Relaxed point defects in ScCuW2O8 (C2/c)

Each is one defect in a periodic cell, named by the atoms that it adds and removes. Nearby atoms may have rearranged, and its site needn't be the most stable one. Unless it was free, the lattice is the bulk crystal's, which may come from another functional.

W in place of one Cu atom (Cu7O64Sc8W17, charge +1, atomic moments summing to 1.9 μB), loosely relaxed in r2SCAN:
96
Lattice="-0.1741 0 9.8983 9.4364 0 4.9493 0 11.5779 0" pbc="T T T"
Sc -0.022 3.914 1.237
W -0.021 9.498 1.241
W 2.265 1.017 1.264
O 3.512 2.094 1.997
O 3.591 7.98 1.969
O 3.386 5.238 2.175
O 3.373 10.945 2.156
O 1.287 0.597 2.799
O 1.298 6.43 2.794
O 1.167 3.692 2.947
O 1.112 9.469 2.889
Sc 4.698 1.897 3.709
W 2.387 4.77 3.73
W 7.009 4.77 3.687
Sc -0.066 7.647 3.741
Cu 4.698 7.651 3.71
W 2.301 10.59 3.773
O 3.552 3.595 4.445
O 8.228 3.693 4.471
O 3.485 9.445 4.488
O 8.3 9.455 4.518
O 3.294 0.634 4.624
O 8.107 0.593 4.623
O 3.339 6.383 4.647
O 8.091 6.427 4.619
O 6.006 5.233 5.236
O 1.275 5.162 5.263
O 6.028 10.943 5.268
O 1.248 10.991 5.3
O 5.881 2.097 5.426
O 1.12 7.906 5.427
O 1.035 2.221 5.456
O 5.792 7.981 5.459
W 2.152 1.029 6.2
W 7.125 1.017 6.158
Sc -0.109 3.922 6.183
Cu 4.654 3.909 6.192
W 2.363 6.822 6.192
W 6.933 6.777 6.168
Cu -0.108 9.697 6.186
Sc 4.687 9.685 6.19
O 8.214 7.997 6.833
O 3.437 2.066 6.948
O 8.273 2.193 6.9
O 3.507 7.993 6.933
O 8.12 10.91 7.045
O 3.289 5.199 7.112
O 8.034 5.177 7.108
O 3.267 10.919 7.124
O 1.184 0.592 7.742
O 6.062 0.596 7.743
O 1.226 6.422 7.728
O 5.979 6.37 7.756
O 5.754 3.566 7.931
O 1.063 3.687 7.91
O 5.865 9.446 7.893
O 0.966 9.386 7.958
Cu 9.366 1.894 8.644
W 2.163 10.546 8.64
Cu -0.146 1.892 8.675
Sc 4.61 1.861 8.661
W 2.315 4.758 8.662
W 6.901 4.761 8.654
Cu 4.609 7.668 8.658
W 7.055 10.55 8.684
O 3.465 3.574 9.393
O 8.158 3.691 9.407
O 3.356 9.444 9.431
O 8.257 9.391 9.359
O 3.157 0.598 9.577
O 8.033 0.594 9.581
O 3.228 6.381 9.565
O 7.991 6.43 9.582
O 1.181 5.179 10.206
O 5.928 5.201 10.207
O 5.955 10.913 10.199
O 1.104 10.911 10.274
O 5.776 2.057 10.375
O 0.947 2.194 10.416
O 5.706 7.992 10.385
O 0.997 7.995 10.463
W 7.066 1.028 11.127
Cu 4.568 3.913 11.13
W 2.278 6.782 11.149
W 6.855 6.822 11.12
Sc 4.53 9.684 11.139
O 8.182 2.223 11.866
O 8.099 7.909 11.884
O 7.967 10.986 12.018
O 7.946 5.166 12.051
O 5.926 0.631 12.701
O 5.881 6.384 12.667
O 5.743 9.442 12.833
O 5.664 3.596 12.874
Sc 9.279 7.633 13.563
W 6.924 10.586 13.555

W in place of one Cu atom (Cu7O64Sc8W17, charge +4, atomic moments summing to 1 μB), loosely relaxed in r2SCAN:
96
Lattice="-0.1741 0 9.8983 9.4364 0 4.9493 0 11.5779 0" pbc="T T T"
O 1.087 8.056 0.579
W 2.272 1.037 1.261
O 3.504 2.117 1.987
O 3.539 7.998 1.985
O 3.372 5.264 2.141
O 3.361 10.96 2.179
O 1.277 0.583 2.786
O 1.28 6.421 2.786
O 1.186 3.685 2.935
O 1.059 9.434 2.906
Sc 4.686 1.915 3.694
W 2.374 4.768 3.733
W 7.008 4.77 3.693
Cu 4.7 7.662 3.711
W 2.287 10.595 3.753
O 3.556 3.612 4.441
O 8.208 3.687 4.479
O 8.361 9.447 4.507
O 3.48 9.457 4.457
O 3.286 0.626 4.61
O 8.117 0.589 4.626
O 3.347 6.393 4.63
O 8.096 6.429 4.635
O 1.284 5.164 5.251
O 6.018 5.261 5.267
O 1.254 10.97 5.269
O 6.059 10.955 5.259
O 5.889 2.141 5.419
O 1.032 2.219 5.448
O 1.134 7.912 5.441
O 5.838 7.999 5.451
W 7.101 1.053 6.134
W 2.155 1.038 6.189
Cu 4.652 3.942 6.196
Sc 9.412 3.925 6.182
W 2.392 6.828 6.182
W 6.945 6.782 6.166
W 9.412 9.557 6.178
Cu -0.103 9.688 6.188
Sc 4.691 9.672 6.172
O 3.438 2.057 6.942
O 8.281 2.17 6.9
O 3.537 7.997 6.924
O 8.272 8.001 6.883
O 8.208 10.766 7.006
O 3.299 5.211 7.118
O 8.039 5.19 7.124
O 3.274 10.899 7.1
O 1.19 0.573 7.73
O 6.112 0.565 7.728
O 1.241 6.403 7.706
O 6.004 6.418 7.737
O 5.754 3.582 7.925
O 1.072 3.672 7.907
O 5.869 9.448 7.895
O 0.99 9.368 7.957
Cu 9.361 1.875 8.645
Sc -0.151 7.575 8.568
W 2.192 10.536 8.599
Cu -0.139 1.882 8.667
Sc 4.605 1.889 8.662
W 2.298 4.761 8.651
W 6.916 4.752 8.664
Sc 9.356 7.593 8.739
Cu 4.608 7.673 8.663
W 7.015 10.536 8.744
O 3.467 3.599 9.397
O 8.151 3.671 9.41
O 8.235 9.379 9.372
O 3.36 9.452 9.428
O 3.131 0.584 9.576
O 8.027 0.57 9.579
O 3.197 6.439 9.584
O 7.977 6.405 9.611
O 1.165 5.21 10.187
O 5.921 5.209 10.2
O 5.94 10.883 10.225
O 1.07 10.844 10.291
O 5.784 2.044 10.377
O 0.939 2.186 10.408
O 5.679 7.992 10.397
W 7.073 1.035 11.133
Cu 4.563 3.934 11.119
Sc 9.324 3.936 11.135
W 6.829 6.824 11.135
W 2.275 6.763 11.171
Sc 4.514 9.66 11.167
O 8.186 2.22 11.87
O 8.08 7.918 11.883
O 7.97 10.972 12.038
O 7.94 5.175 12.075
O 5.942 0.622 12.712
O 5.865 6.392 12.682
O 5.658 3.612 12.866
O 5.746 9.455 12.867
W 6.939 10.599 13.561

W in place of one Cu atom (Cu7O64Sc8W17, charge +2, atomic moments summing to 2.9 μB), loosely relaxed in r2SCAN:
96
Lattice="-0.1741 0 9.8983 9.4364 0 4.9493 0 11.5779 0" pbc="T T T"
Sc -0.021 3.918 1.237
W -0.022 9.515 1.236
W 2.263 1.027 1.256
O 3.506 2.097 1.997
O 3.576 7.992 1.967
O 3.384 5.246 2.164
O 3.364 10.947 2.171
O 1.279 0.588 2.787
O 1.3 6.431 2.788
O 1.176 3.691 2.942
O 1.079 9.445 2.927
Sc 4.696 1.901 3.71
W 2.389 4.77 3.723
W 7.006 4.771 3.695
Cu 4.696 7.661 3.709
Sc -0.067 7.612 3.773
W 2.29 10.584 3.756
O 3.555 3.6 4.444
O 8.219 3.693 4.476
O 3.477 9.448 4.481
O 8.314 9.443 4.492
O 3.288 0.627 4.613
O 8.111 0.587 4.632
O 3.346 6.387 4.64
O 8.092 6.433 4.631
O 6.027 10.947 5.248
O 1.279 5.164 5.253
O 6.011 5.245 5.255
O 1.253 10.982 5.282
O 5.885 2.098 5.424
O 1.125 7.906 5.438
O 1.035 2.217 5.453
O 5.815 7.99 5.451
W 2.158 1.03 6.192
W 7.128 1.027 6.165
Sc -0.108 3.926 6.185
Cu 4.657 3.919 6.19
W 2.376 6.818 6.189
W 6.943 6.789 6.174
Cu -0.108 9.694 6.185
Sc 4.685 9.681 6.187
O 3.436 2.065 6.943
O 8.275 2.198 6.907
O 3.522 7.989 6.928
O 8.225 7.994 6.88
O 8.113 10.904 7.049
O 3.294 5.201 7.113
O 8.041 5.185 7.117
O 3.267 10.915 7.113
O 1.186 0.585 7.734
O 6.062 0.6 7.743
O 1.231 6.409 7.72
O 5.995 6.394 7.745
O 5.753 3.581 7.925
O 1.068 3.677 7.907
O 5.852 9.456 7.898
O 0.978 9.376 7.96
Cu 9.368 1.883 8.646
Sc -0.151 7.611 8.594
W 2.167 10.546 8.631
Cu -0.149 1.885 8.67
Sc 4.609 1.868 8.66
W 2.308 4.754 8.659
W 6.912 4.753 8.66
Cu 4.609 7.667 8.659
W 7.052 10.545 8.687
O 3.467 3.582 9.394
O 8.154 3.678 9.41
O 8.241 9.376 9.359
O 3.368 9.457 9.42
O 3.155 0.601 9.576
O 8.031 0.585 9.585
O 3.223 6.396 9.572
O 7.986 6.412 9.596
O 1.179 5.184 10.2
O 5.926 5.203 10.203
O 5.952 10.913 10.205
O 1.106 10.902 10.268
O 5.781 2.063 10.376
O 0.942 2.197 10.409
O 0.992 7.993 10.438
O 5.696 7.989 10.389
W 7.061 1.03 11.128
Cu 4.564 3.923 11.13
W 2.274 6.79 11.145
W 6.844 6.82 11.13
Sc 4.534 9.682 11.135
O 8.183 2.218 11.865
O 8.094 7.909 11.879
O 7.964 10.981 12.036
O 7.942 5.166 12.063
O 5.929 0.628 12.706
O 5.874 6.388 12.677
O 5.74 9.448 12.84
O 5.663 3.602 12.877
W 6.928 10.584 13.564

W in place of one Sc atom (Cu8O64Sc7W17, charge +3), loosely relaxed in r2SCAN:
96
Lattice="-0.1741 0 9.8983 9.4364 0 4.9493 0 11.5779 0" pbc="T T T"
O 1.066 2.277 0.575
W -0.022 3.847 1.238
Cu -0.022 9.745 1.232
W 2.29 1.023 1.252
W 2.438 6.852 1.299
O 3.512 2.132 1.985
O 3.596 8.024 1.972
O 3.336 10.99 2.138
O 3.363 5.203 2.161
O 1.291 0.621 2.79
O 1.094 3.804 2.82
O 1.341 6.473 2.821
O 1.074 9.396 2.961
Sc 4.697 1.85 3.71
W 2.421 4.816 3.745
W 6.98 4.811 3.677
Cu 4.698 7.69 3.707
W 2.233 10.555 3.713
O 3.519 3.574 4.419
O 8.319 9.397 4.455
O 3.474 9.475 4.458
O 3.322 0.628 4.635
O 8.103 0.619 4.628
O 8.3 3.803 4.598
O 3.35 6.347 4.636
O 8.052 6.475 4.594
O 1.253 11.002 5.245
O 1.269 5.152 5.26
O 6.031 5.203 5.257
O 6.059 10.989 5.278
O 5.881 2.129 5.437
O 1.05 2.215 5.435
O 1.142 7.903 5.436
O 5.797 8.024 5.447
W 6.954 6.849 6.118
W 2.202 1.043 6.172
W 7.105 1.023 6.167
Sc -0.106 3.883 6.185
Cu 4.698 3.879 6.166
W 2.331 6.811 6.206
Cu -0.108 9.74 6.181
Sc 4.642 9.734 6.191
O 8.329 2.275 6.842
O 3.438 2.114 6.935
O 8.205 7.848 6.939
O 3.534 7.936 6.937
O 8.196 4.984 7.031
O 3.3 5.125 7.102
O 3.268 10.949 7.116
O 8.075 11.037 7.123
O 1.216 0.591 7.71
O 6.017 0.656 7.73
O 6.07 6.291 7.691
O 1.242 6.409 7.747
O 5.775 3.568 7.923
O 1.042 3.668 7.93
O 0.991 9.385 7.917
O 5.851 9.485 7.883
W 2.33 4.736 8.62
Sc -0.148 7.715 8.648
Cu -0.116 1.81 8.658
Cu 9.33 1.807 8.657
Sc 4.61 1.856 8.658
W 6.892 4.737 8.696
Cu 4.607 7.639 8.658
Sc 9.364 7.713 8.665
W 2.142 10.562 8.655
W 7.074 10.561 8.66
O 3.447 3.569 9.396
O 8.18 3.671 9.387
O 8.228 9.385 9.397
O 3.367 9.49 9.434
O 8.003 0.59 9.606
O 3.202 0.659 9.587
O 3.148 6.291 9.625
O 7.975 6.411 9.568
O 5.919 5.124 10.215
O 5.95 10.948 10.198
O 1.145 11.04 10.19
O 1.023 4.98 10.284
O 5.781 2.113 10.384
O 1.013 7.847 10.375
O 5.682 7.936 10.377
W 7.019 1.042 11.145
W 6.885 6.813 11.11
Sc 4.576 9.734 11.125
Cu 4.529 3.878 11.154
O 8.17 2.214 11.881
O 8.076 7.905 11.879
O 7.951 5.154 12.057
O 7.965 10.999 12.068
O 5.897 0.626 12.682
O 5.872 6.344 12.679
O 5.704 3.572 12.902
O 5.745 9.471 12.857
W 6.984 10.554 13.6

W in place of one Sc atom (Cu8O64Sc7W17, charge +2, atomic moments summing to 1 μB), loosely relaxed in r2SCAN:
96
Lattice="-0.1741 0 9.8983 9.4364 0 4.9493 0 11.5779 0" pbc="T T T"
W 2.282 1.029 1.244
W -0.017 3.878 1.242
Cu -0.021 9.743 1.233
W 2.44 6.843 1.298
O 3.521 2.119 1.98
O 3.593 8.023 1.969
O 3.344 10.977 2.143
O 3.368 5.206 2.169
O 1.29 0.608 2.786
O 1.338 6.472 2.824
O 1.108 3.799 2.866
O 1.075 9.392 2.961
Sc 4.694 1.868 3.706
W 2.413 4.8 3.743
W 6.983 4.796 3.679
Cu 4.697 7.689 3.71
W 2.234 10.556 3.707
O 3.525 3.566 4.427
O 8.319 9.394 4.456
O 3.474 9.473 4.459
O 3.319 0.628 4.633
O 8.106 0.611 4.631
O 8.282 3.798 4.56
O 3.347 6.357 4.646
O 8.053 6.471 4.596
O 6.015 5.207 5.244
O 1.253 10.998 5.244
O 1.278 5.153 5.273
O 6.055 10.978 5.275
O 5.877 2.117 5.433
O 1.049 2.214 5.439
O 1.137 7.902 5.439
O 5.801 8.018 5.453
W 6.953 6.835 6.128
W 2.201 1.039 6.168
W 7.115 1.029 6.169
Sc -0.109 3.89 6.185
Cu 4.694 3.878 6.167
W 2.338 6.814 6.205
Cu -0.108 9.742 6.183
Sc 4.647 9.726 6.187
O 8.315 2.283 6.841
O 3.439 2.109 6.935
O 8.203 7.842 6.945
O 3.531 7.948 6.94
O 8.131 5.005 7.034
O 3.309 5.142 7.11
O 3.272 10.946 7.112
O 8.077 11.034 7.122
O 1.214 0.586 7.709
O 6.023 0.658 7.733
O 6.048 6.305 7.697
O 1.24 6.408 7.751
O 5.767 3.565 7.925
O 1.051 3.673 7.919
O 0.991 9.383 7.92
O 5.849 9.491 7.885
Cu -0.113 1.819 8.649
W 2.333 4.739 8.623
Sc -0.151 7.705 8.644
Cu 9.332 1.821 8.659
Sc 4.61 1.859 8.658
W 6.894 4.74 8.685
Cu 4.608 7.665 8.658
Sc 9.362 7.706 8.67
W 2.145 10.561 8.651
W 7.077 10.564 8.661
O 3.454 3.567 9.392
O 8.17 3.672 9.398
O 8.229 9.387 9.396
O 3.373 9.488 9.43
O 8.008 0.59 9.606
O 3.203 0.653 9.58
O 3.159 6.299 9.625
O 7.978 6.412 9.569
O 5.914 5.147 10.205
O 5.95 10.948 10.2
O 1.149 11.029 10.19
O 1.066 4.978 10.288
O 5.783 2.109 10.382
O 1.014 7.838 10.371
O 5.684 7.95 10.376
O 0.912 2.266 10.465
W 7.02 1.039 11.148
W 6.875 6.812 11.112
Sc 4.575 9.731 11.127
Cu 4.533 3.881 11.151
O 8.171 2.214 11.878
O 8.081 7.9 11.875
O 7.942 5.152 12.048
O 7.967 10.996 12.07
O 5.901 0.627 12.684
O 5.872 6.357 12.672
O 5.693 3.566 12.897
O 5.746 9.47 12.857
W 6.984 10.555 13.605

Sc in place of one Cu atom (Cu15O128Sc17W32, charge +2), relaxed in r2SCAN:
192
Lattice="9.3493 0 9.8984 9.6976 0 -9.8982 9.5235 11.5779 0.0001" pbc="T T T"
O 13.225 2.095 -7.914
O 17.976 7.881 -7.91
O 13.061 5.235 -7.74
O 17.833 10.992 -7.724
O 10.994 0.585 -7.127
O 15.751 6.366 -7.124
O 10.859 3.696 -6.947
O 15.608 9.472 -6.937
Cu 9.637 1.869 -6.196
Sc 14.392 1.885 -6.19
W 12.09 4.77 -6.178
W 16.693 4.756 -6.198
Cu 14.388 7.644 -6.205
Sc 19.156 7.662 -6.193
W 16.85 10.55 -6.18
W 21.456 10.551 -6.2
O 13.249 3.594 -5.464
O 18.007 9.375 -5.46
O 8.41 3.676 -5.431
O 13.177 9.459 -5.436
O 13.003 0.647 -5.277
O 13.028 6.379 -5.254
O 17.769 6.42 -5.277
O 8.274 0.586 -5.249
O 10.969 5.157 -4.634
O 15.709 5.197 -4.645
O 15.735 10.938 -4.62
O 20.476 10.992 -4.647
O 15.573 2.092 -4.467
O 10.734 2.212 -4.454
O 20.338 7.882 -4.468
O 15.488 7.984 -4.452
W 7.295 1.023 -3.709
W 11.883 1.035 -3.735
Sc 9.589 3.912 -3.704
Cu 14.343 3.913 -3.711
W 12.059 6.809 -3.69
W 16.641 6.806 -3.736
Sc 14.351 9.689 -3.714
Cu 19.111 9.703 -3.719
O 13.128 2.091 -2.957
O 8.452 2.188 -2.977
O 17.97 2.212 -2.97
O 17.882 7.892 -2.978
O 13.214 7.985 -2.974
O 22.729 7.975 -2.977
O 8.195 5.14 -2.791
O 12.99 5.199 -2.779
O 17.732 5.156 -2.791
O 12.966 10.935 -2.805
O 22.504 10.924 -2.813
O 17.75 10.973 -2.777
O 10.913 0.572 -2.18
O 15.672 6.378 -2.171
O 20.456 6.402 -2.174
O 6.187 0.624 -2.128
O 15.698 0.65 -2.147
O 10.931 6.423 -2.149
O 5.926 3.578 -1.969
O 15.45 3.595 -1.961
O 10.769 3.685 -1.989
O 10.691 9.374 -1.964
O 20.223 9.366 -1.968
O 15.522 9.462 -1.989
Sc 19.066 7.604 -1.305
W 21.407 10.54 -1.299
W 16.737 10.562 -1.253
Sc 4.77 1.885 -1.246
Cu 9.552 1.853 -1.235
Sc 14.307 1.887 -1.234
Cu 19.074 1.868 -1.229
W 7.084 4.747 -1.237
W 12.006 4.759 -1.226
W 16.611 4.769 -1.248
W 21.522 4.757 -1.237
Cu 14.317 7.647 -1.223
Sc 9.543 7.663 -1.231
Cu 23.835 7.654 -1.235
W 11.851 10.547 -1.245
W 26.291 10.554 -1.223
O 3.635 3.595 -0.5
O 13.162 3.583 -0.498
O 8.321 3.67 -0.478
O 17.841 3.694 -0.478
O 8.397 9.376 -0.505
O 17.925 9.36 -0.512
O 13.092 9.47 -0.486
O 22.609 9.469 -0.492
O 8.21 0.543 -0.277
O 3.4 0.638 -0.33
O 12.897 0.617 -0.329
O 17.706 0.587 -0.297
O 8.157 6.415 -0.322
O 12.948 6.37 -0.3
O 17.702 6.429 -0.317
O 22.442 6.402 -0.31
O 10.89 5.145 0.324
O 6.096 5.195 0.304
O 15.64 5.235 0.314
O 20.394 5.177 0.309
O 15.65 10.932 0.318
O 20.375 10.95 0.3
O 25.167 10.941 0.324
O 10.868 10.989 0.3
O 5.97 2.096 0.47
O 15.476 2.099 0.489
O 10.649 2.183 0.507
O 20.175 2.208 0.506
O 10.725 7.885 0.486
O 15.438 7.993 0.51
O 20.19 7.955 0.5
O 24.927 7.985 0.508
W 2.281 1.026 1.225
W 7.187 1.027 1.243
W 11.818 1.024 1.23
W 16.722 1.03 1.249
Cu 4.725 3.927 1.238
Sc 9.503 3.906 1.237
Cu 14.27 3.932 1.236
Sc 19.025 3.914 1.237
W 7.041 6.807 1.227
W 11.962 6.811 1.247
W 16.581 6.814 1.236
W 21.469 6.815 1.237
Cu 9.496 9.71 1.237
Sc 14.248 9.693 1.239
Sc 19.025 9.689 1.236
Sc 23.805 9.691 1.235
O 13.034 2.094 2.003
O 8.356 2.183 1.967
O 17.877 2.208 1.968
O 13.126 7.986 1.967
O 17.862 7.953 1.972
O 22.614 7.993 1.962
O 8.112 5.141 2.15
O 12.907 5.197 2.171
O 17.655 5.176 2.166
O 12.882 10.939 2.151
O 22.4 10.929 2.156
O 17.677 10.951 2.173
O 10.793 0.54 2.75
O 6.108 0.619 2.802
O 15.604 0.641 2.803
O 10.847 6.418 2.796
O 15.608 6.401 2.782
O 20.349 6.43 2.789
O 5.839 3.581 2.972
O 15.365 3.595 2.974
O 10.681 3.672 2.953
O 10.603 9.375 2.979
O 20.123 9.359 2.985
O 15.441 9.471 2.965
Cu 9.456 1.85 3.708
Sc 14.231 1.884 3.721
W 11.918 4.749 3.711
W 16.527 4.755 3.711
Cu 14.225 7.654 3.709
W 21.312 10.559 3.727
Sc 18.981 7.603 3.779
W 16.644 10.542 3.772
O 13.074 3.577 4.442
O 17.826 9.366 4.44
O 8.233 3.682 4.463
O 12.999 9.478 4.462
O 12.816 0.62 4.602
O 12.869 6.368 4.639
O 17.593 6.399 4.647
O 8.091 0.572 4.655
O 15.534 5.193 5.249
O 10.808 5.142 5.266
O 15.547 10.926 5.286
O 20.299 10.969 5.252
O 15.398 2.096 5.445
O 10.553 2.186 5.45
O 20.167 7.893 5.451
O 15.323 7.975 5.451
W 7.12 1.038 6.21
W 11.708 1.019 6.183
Sc 9.415 3.911 6.177
Cu 14.169 3.918 6.187
W 11.884 6.801 6.174
W 16.468 6.798 6.199
Sc 14.178 9.647 6.185
Cu 18.926 9.701 6.194
O 12.953 2.093 6.927
O 17.712 7.879 6.943
O 12.818 5.196 7.124
O 17.574 10.994 7.122
O 10.729 0.583 7.722
O 15.484 6.366 7.734
O 10.592 3.678 7.905
O 15.352 9.481 7.911

Cu in place of one Sc atom (Cu17O128Sc15W32, charge -2), relaxed in r2SCAN:
192
Lattice="9.3493 0 9.8984 9.6976 0 -9.8982 9.5235 11.5779 0.0001" pbc="T T T"
O 13.218 2.098 -7.914
O 17.987 7.88 -7.898
O 13.062 5.194 -7.744
O 17.836 10.974 -7.721
O 10.994 0.573 -7.121
O 15.758 6.372 -7.125
O 10.831 3.664 -6.942
O 15.614 9.472 -6.929
Cu 9.645 1.905 -6.213
Sc 14.371 1.908 -6.189
W 12.032 4.738 -6.213
W 16.698 4.764 -6.19
Cu 14.388 7.64 -6.193
Sc 19.157 7.664 -6.162
W 21.458 10.55 -6.203
W 16.852 10.557 -6.174
O 13.236 3.591 -5.471
O 8.417 3.682 -5.413
O 18.008 9.377 -5.449
O 13.175 9.48 -5.435
O 13.01 0.636 -5.276
O 17.769 6.421 -5.273
O 8.276 0.589 -5.248
O 13.044 6.377 -5.237
O 10.968 5.151 -4.626
O 15.712 5.198 -4.65
O 15.737 10.936 -4.613
O 20.477 10.985 -4.645
O 15.571 2.095 -4.466
O 20.336 7.869 -4.454
O 10.733 2.196 -4.446
O 15.499 7.99 -4.449
W 7.29 1.024 -3.702
W 11.892 1.022 -3.727
Sc 9.593 3.906 -3.713
Cu 14.344 3.921 -3.713
W 12.061 6.812 -3.72
W 16.642 6.809 -3.704
Sc 14.352 9.685 -3.712
Cu 19.11 9.701 -3.707
O 13.13 2.093 -2.958
O 8.447 2.196 -2.972
O 17.97 2.197 -2.978
O 17.891 7.886 -2.953
O 13.205 7.991 -2.975
O 22.734 7.999 -2.98
O 8.213 5.143 -2.792
O 17.734 5.149 -2.798
O 12.99 5.2 -2.773
O 12.966 10.935 -2.809
O 22.488 10.936 -2.8
O 17.754 10.992 -2.772
O 10.907 0.582 -2.175
O 10.934 6.424 -2.151
O 15.658 6.378 -2.187
O 6.171 0.645 -2.143
O 15.691 0.639 -2.147
O 20.446 6.431 -2.145
O 5.93 3.59 -1.97
O 15.461 3.593 -1.954
O 10.767 3.685 -1.987
O 10.692 9.379 -1.974
O 20.216 9.376 -1.964
O 15.527 9.483 -1.988
Sc 9.546 7.665 -1.26
Sc 4.767 1.892 -1.235
Cu 9.553 1.866 -1.233
Sc 14.327 1.909 -1.235
Cu 19.053 1.907 -1.209
W 16.666 4.738 -1.214
W 7.088 4.764 -1.248
W 12.005 4.768 -1.232
W 21.482 4.765 -1.19
Cu 14.319 7.648 -1.232
Sc 19.064 7.659 -1.222
Cu 23.845 7.662 -1.238
W 11.85 10.556 -1.248
W 16.765 10.559 -1.223
W 21.372 10.554 -1.247
W 26.29 10.553 -1.219
O 3.626 3.589 -0.507
O 13.158 3.594 -0.499
O 8.326 3.688 -0.479
O 17.866 3.663 -0.485
O 8.399 9.367 -0.509
O 17.922 9.381 -0.507
O 13.088 9.472 -0.492
O 22.613 9.484 -0.482
O 3.404 0.626 -0.335
O 8.185 0.586 -0.296
O 12.923 0.647 -0.33
O 17.706 0.574 -0.301
O 8.168 6.426 -0.325
O 12.945 6.375 -0.299
O 17.669 6.431 -0.341
O 22.497 6.39 -0.311
O 6.106 5.201 0.305
O 10.882 5.15 0.326
O 15.639 5.194 0.32
O 20.423 5.179 0.307
O 15.65 10.939 0.332
O 25.166 10.915 0.322
O 10.864 10.972 0.299
O 20.386 10.992 0.302
O 5.961 2.101 0.479
O 15.482 2.101 0.49
O 10.651 2.2 0.507
O 20.193 2.163 0.473
O 10.717 7.884 0.476
O 20.245 7.889 0.489
O 15.408 7.981 0.518
O 24.947 7.988 0.508
W 2.268 1.027 1.22
W 11.813 1.023 1.223
Cu 4.729 3.922 1.235
Sc 9.505 3.906 1.238
Cu 14.267 3.924 1.242
Cu 19.017 3.929 1.234
W 7.052 6.807 1.23
W 11.954 6.811 1.246
W 16.563 6.788 1.243
W 21.488 6.79 1.231
Cu 9.495 9.698 1.239
Sc 14.267 9.681 1.23
Cu 19.02 9.702 1.238
Sc 23.788 9.679 1.247
W 7.193 1.027 1.253
W 16.732 1.029 1.256
O 13.045 2.097 1.995
O 8.357 2.201 1.97
O 17.857 2.164 2.001
O 17.807 7.885 1.986
O 13.109 7.989 1.968
O 22.645 7.98 1.957
O 8.123 5.146 2.15
O 22.402 10.936 2.144
O 12.9 5.204 2.17
O 17.628 5.177 2.168
O 12.884 10.912 2.153
O 17.666 10.994 2.173
O 10.82 0.584 2.771
O 15.599 0.627 2.811
O 6.082 0.65 2.805
O 10.839 6.428 2.8
O 15.555 6.388 2.785
O 20.383 6.433 2.815
O 5.844 3.593 2.975
O 15.376 3.588 2.983
O 10.681 3.69 2.956
O 10.602 9.367 2.984
O 20.127 9.381 2.982
O 15.44 9.486 2.958
Cu 9.464 1.866 3.709
Sc 14.235 1.891 3.712
W 11.92 4.766 3.724
W 16.57 4.763 3.665
Cu 14.221 7.661 3.713
Sc 18.986 7.659 3.697
W 16.681 10.558 3.722
W 21.286 10.556 3.7
O 13.076 3.592 4.448
O 17.834 9.376 4.439
O 8.238 3.682 4.463
O 13 9.476 4.469
O 12.834 0.642 4.619
O 12.861 6.372 4.645
O 17.608 6.428 4.62
O 8.099 0.584 4.651
O 20.298 10.99 5.248
O 10.794 5.145 5.268
O 15.557 5.216 5.251
O 15.565 10.939 5.276
O 15.4 2.099 5.438
O 10.561 2.195 5.448
O 20.161 7.888 5.427
O 15.323 7.999 5.456
W 7.111 1.025 6.202
W 11.716 1.022 6.179
Sc 9.415 3.907 6.187
Cu 14.177 3.948 6.189
W 11.893 6.797 6.212
W 16.463 6.795 6.162
Sc 14.178 9.696 6.186
Cu 18.928 9.702 6.185
O 12.956 2.098 6.935
O 17.718 7.867 6.93
O 12.798 5.217 7.124
O 17.573 10.989 7.122
O 10.729 0.589 7.724
O 15.497 6.37 7.729
O 10.586 3.685 7.889
O 15.354 9.478 7.904
